Relaxed structures: Pm-3m KMgF3(110) on Fd-3m CoAl2O4(110)

2 cells of KMgF3(110) on 1 of CoAl2O4(110), with [1-10] along [1-10]; the film is strained by +2.1% and +2.1% in the plane and −1.2% along its normal. The learned potential PET-MAD placed the film on the substrate, for up to three pairs of terminations. DFT then relaxed up to 6 Å on each side of the interface, with the rest of the substrate held and the rest of the film rigid, and the same atoms of each slab alone.

The interface (28 Al, 14 Co, 42 F, 14 K, 14 Mg and 56 O atoms), relaxed in r2SCAN+rVV10:
168
Lattice="5.7049 0 0 0 8.0679 0 0 0 53.76" pbc="T T F"
O 2.859 3.457 7.098
Al 2.854 5.051 7.624
O 2.854 6.868 7.577
Co 2.853 2.072 8.401
O 1.371 0.87 8.848
O 4.334 0.868 8.85
O 1.527 5.236 8.852
O 4.176 5.238 8.855
Al 1.568 7.185 8.92
Al 4.139 7.184 8.923
Co 5.703 4.154 8.985
O 0.001 7.143 9.909
Al 0 1.057 10.049
O 2.852 6.906 10.2
Al 2.852 5.024 10.317
O 0 2.91 10.354
O 2.853 3.168 10.353
O 1.244 1.122 11.634
O 4.46 1.121 11.633
Al 1.44 2.994 11.627
Al 4.265 2.995 11.627
Co 0 6.098 11.622
Co 2.852 0.091 11.701
O 1.56 4.929 11.661
O 4.144 4.93 11.662
O 0 2.91 12.896
O 2.852 3.141 12.896
Al 0 1.008 13.059
Al 2.852 5.042 13.059
O 2.852 6.944 13.222
O 0 7.175 13.222
O 1.263 0.893 14.485
O 4.442 0.893 14.485
Co 2.852 2.017 14.485
Co 0 4.034 14.485
O 1.59 5.158 14.485
O 4.115 5.158 14.485
Al 1.426 7.059 14.485
Al 4.279 7.059 14.485
O 2.852 6.944 15.748
O 0 7.175 15.748
Al 0 1.008 15.911
Al 2.852 5.042 15.911
O 0 2.91 16.075
O 2.852 3.141 16.075
Co 2.852 0 17.338
O 1.263 1.124 17.338
O 4.442 1.124 17.338
Al 1.426 3.025 17.338
Al 4.279 3.025 17.338
O 1.59 4.927 17.338
O 4.115 4.927 17.338
Co 0 6.051 17.338
O 0 2.91 18.6
O 2.852 3.141 18.6
Al 0 1.008 18.764
Al 2.852 5.042 18.764
O 2.852 6.944 18.927
O 0 7.175 18.927
O 1.263 0.893 20.19
O 4.442 0.893 20.19
Co 2.852 2.017 20.19
Co 0 4.034 20.19
O 1.59 5.158 20.19
O 4.115 5.158 20.19
Al 1.426 7.059 20.19
Al 4.279 7.059 20.19
O 2.852 6.944 21.453
O 0 7.175 21.453
Al 0 1.008 21.616
Al 2.852 5.042 21.616
O 0 2.91 21.78
O 2.852 3.141 21.78
Co 2.857 0.048 23.02
O 1.25 1.123 23.049
O 4.457 1.129 23.036
Al 1.429 3.006 23.042
Al 4.278 3.008 23.041
O 1.577 4.928 23.02
O 4.13 4.924 23.012
Co 5.703 6.074 23.055
O 0.005 2.918 24.321
O 2.851 3.165 24.305
Al 2.857 5.044 24.379
Al 5.693 1.037 24.579
O 2.87 6.909 24.567
O 0.005 7.149 24.704
O 4.322 0.861 25.794
O 1.542 5.208 25.849
O 4.16 5.177 25.809
Al 1.503 7.124 25.788
Al 4.243 7.138 25.841
O 1.323 0.836 25.856
Co 0.021 3.993 25.896
Co 2.834 2.046 25.97
Al 2.915 4.983 27.051
O 2.774 6.873 27.182
F 5.399 6.988 27.372
O 2.577 3.323 27.461
F 5.363 3.259 27.684
K 0.966 1.183 28.501
F 3.744 5.16 28.77
Mg 3.83 2.987 28.913
Mg 3.822 7.225 28.853
F 3.864 1.062 28.982
K 0.791 5.089 29.071
F 2.343 7.106 30.181
F 5.21 7.067 30.238
F 2.389 3.123 30.298
F 5.19 3.156 30.338
F 0.943 1.075 31.626
Mg 0.953 7.152 31.623
K 3.803 1.08 31.669
Mg 0.957 3.076 31.662
F 0.96 5.121 31.683
K 3.782 5.113 31.676
F 2.381 3.086 33.045
F 2.392 7.141 33.009
F 5.231 7.137 33.022
F 5.243 3.089 33.055
K 0.955 1.079 34.424
F 3.808 1.079 34.424
Mg 3.808 3.096 34.424
K 0.955 5.113 34.424
F 3.808 5.113 34.424
Mg 3.808 7.13 34.424
F 2.381 3.096 35.804
F 5.234 3.096 35.804
F 2.381 7.13 35.804
F 5.234 7.13 35.804
F 0.955 1.079 37.184
K 3.808 1.079 37.184
Mg 0.955 3.096 37.184
F 0.955 5.113 37.184
K 3.808 5.113 37.184
Mg 0.955 7.13 37.184
F 2.381 3.096 38.564
F 5.234 3.096 38.564
F 2.381 7.13 38.564
F 5.234 7.13 38.564
K 0.955 1.079 39.944
F 3.808 1.079 39.944
Mg 3.808 3.096 39.944
K 0.955 5.113 39.944
F 3.808 5.113 39.944
Mg 3.808 7.13 39.944
F 2.381 3.096 41.324
F 5.234 3.096 41.324
F 2.381 7.13 41.324
F 5.234 7.13 41.324
F 0.966 1.079 42.721
K 3.767 1.078 42.691
Mg 0.944 3.097 42.725
F 0.966 5.113 42.721
K 3.767 5.112 42.691
Mg 0.944 7.131 42.725
F 5.124 3.096 43.958
F 5.124 7.13 43.958
F 2.236 3.097 44.262
F 2.236 7.131 44.262
Mg 3.855 3.097 45.395
Mg 3.855 7.131 45.395
F 3.593 1.081 45.484
F 3.593 5.115 45.484
K 0.781 1.082 45.668
K 0.781 5.116 45.668
F 5.22 3.098 46.671
F 5.22 7.132 46.671

The strained slab of Pm-3m KMgF3(110) alone (42 F, 14 K and 14 Mg atoms), relaxed in r2SCAN+rVV10:
70
Lattice="5.7049 0 0 0 8.0679 0 0 0 32" pbc="T T F"
F 5.231 3.096 6.531
F 5.231 7.129 6.531
K 0.782 1.079 7.495
K 0.782 5.113 7.494
F 3.599 1.078 7.709
F 3.6 5.112 7.709
Mg 3.852 3.095 7.783
Mg 3.851 7.129 7.783
F 2.215 3.094 8.888
F 2.215 7.13 8.887
F 5.092 3.094 9.247
F 5.092 7.129 9.247
F 0.962 1.077 10.45
Mg 0.943 3.094 10.444
F 0.962 5.111 10.449
Mg 0.943 7.128 10.444
K 3.772 1.077 10.489
K 3.776 5.111 10.491
F 2.422 3.094 11.79
F 2.422 7.128 11.79
F 5.28 3.095 11.902
F 5.28 7.128 11.902
K 0.958 1.077 13.234
F 3.81 1.077 13.234
Mg 3.81 3.094 13.234
K 0.958 5.111 13.234
F 3.81 5.111 13.234
Mg 3.81 7.128 13.234
F 2.384 3.094 14.614
F 5.237 3.094 14.614
F 2.384 7.128 14.614
F 5.237 7.128 14.614
F 0.958 1.077 15.994
K 3.81 1.077 15.994
Mg 0.958 3.094 15.994
F 0.958 5.111 15.994
K 3.81 5.111 15.994
Mg 0.958 7.128 15.994
F 2.384 3.094 17.374
F 5.237 3.094 17.374
F 2.384 7.128 17.374
F 5.237 7.128 17.374
K 0.958 1.077 18.754
F 3.81 1.077 18.754
Mg 3.81 3.094 18.754
K 0.958 5.111 18.754
F 3.81 5.111 18.754
Mg 3.81 7.128 18.754
F 2.384 3.094 20.134
F 5.237 3.094 20.134
F 2.384 7.128 20.134
F 5.237 7.128 20.134
F 0.969 1.077 21.531
K 3.769 1.076 21.5
Mg 0.947 3.095 21.535
F 0.969 5.111 21.531
K 3.769 5.11 21.5
Mg 0.947 7.129 21.535
F 5.127 3.094 22.768
F 5.127 7.128 22.768
F 2.239 3.095 23.071
F 2.239 7.129 23.071
Mg 3.858 3.095 24.205
Mg 3.858 7.129 24.205
F 3.595 1.079 24.294
F 3.595 5.113 24.294
K 0.784 1.08 24.478
K 0.784 5.114 24.478
F 5.222 3.096 25.48
F 5.222 7.13 25.48
